Relaxed structures from a DFT study of perovskite CaTiO3; (001) film at +1% biaxial strain

They can include metastable forms, forms that only their symmetry keeps from distorting, and reference structures, such as a clean host or a free molecule. Many lattices were held, and may come from another functional. Learned potentials proposed many of the starting structures, and made any amorphous part.

A crystal, started in the perovskite structure (CaTiO3), loosely relaxed in PBEsol while clamped as a (001) film:
{"group": "Pmc2_1", "cell": {"a": 7.549, "b": 5.433, "c": 5.433}, "sites": [["Ca", "2a", 0, 0.2412, 0.5534], ["Ca", "2b", 0.5, 0.2557, 0.4738], ["O", "2a", 0, 0.3312, 0.9855], ["O", "2b", 0.5, 0.1704, 0.0245], ["O", "4c", 0.2075, 0.0394, 0.2939], ["O", "4c", 0.2915, 0.4629, 0.7172], ["Ti", "4c", 0.2495, 0.2522, 0.019]]}

A crystal, started in the perovskite structure (4 Ca, 12 O and 4 Ti atoms), relaxed in PBEsol while clamped as a (001) film:
20
Lattice="3.7691 -0.0001 3.7823 -3.9144 -0.0001 3.7823 0 -7.6835 0" pbc="T T T"
Ca -0.1 -0.019 0.293
O 1.531 -3.821 1.746
Ti -1.911 -5.813 1.99
Ti 1.952 -5.795 1.985
Ti -1.879 -1.961 1.992
O -0.043 -6.054 2.296
O -0.036 -1.603 2.284
O -1.737 -3.822 2.353
Ca -3.756 -3.864 3.664
Ca 0.179 -3.861 3.732
O -2.324 -6.062 3.864
O 2.161 -5.415 3.869
O 2.178 -2.23 3.867
O -2.302 -1.582 3.861
Ca -0.23 -0.02 4.001
O 1.622 -7.663 5.383
O -0.107 -5.443 5.445
O -0.102 -2.216 5.435
Ti -1.965 -1.976 5.733
O -1.658 -7.662 5.983

A crystal, started in the perovskite structure (4 Ca, 12 O and 4 Ti atoms), relaxed in r2SCAN+rVV10 while clamped as a (001) film:
20
Lattice="3.7837 0 3.7867 -3.91 0 3.7867 0 -7.6937 0" pbc="T T T"
Ca -0.095 -0.016 0.279
O 1.552 -3.83 1.752
Ti -1.907 -5.81 1.99
Ti 1.956 -5.795 1.982
Ti -1.882 -1.955 1.992
Ti 1.954 -1.968 1.956
O -0.035 -6.055 2.297
O -1.737 -3.831 2.345
O -0.03 -1.62 2.287
Ca -3.757 -3.864 3.68
Ca 0.176 -3.862 3.741
O -2.313 -6.065 3.869
O 2.177 -5.437 3.874
O 2.191 -2.228 3.872
O -2.295 -1.599 3.867
Ca -0.208 -0.016 4
O 1.643 -7.677 5.403
O -0.088 -2.211 5.443
O -0.093 -5.465 5.452
O -1.659 -7.677 5.988

A crystal, started in the perovskite structure (CaTiO3), relaxed in LDA while clamped as a (001) film:
{"group": "P2_1", "cell": {"a": 5.281, "b": 7.609, "c": 5.397, "beta": 90.88}, "sites": [["Ca", "2a", 0.0117, 0.9992, 0.0462], ["Ca", "2a", 0.491, 0.9992, 0.5465], ["O", "2a", 0.0788, 0.5006, 0.5237], ["O", "2a", 0.2065, 0.207, 0.7927], ["O", "2a", 0.2066, 0.7942, 0.7923], ["O", "2a", 0.2931, 0.7905, 0.2925], ["O", "2a", 0.2937, 0.21, 0.2928], ["O", "2a", 0.4206, 0.5005, 0.0177], ["Ti", "2a", 0.0014, 0.748, 0.499], ["Ti", "2a", 0.4996, 0.7479, 0.9987]]}
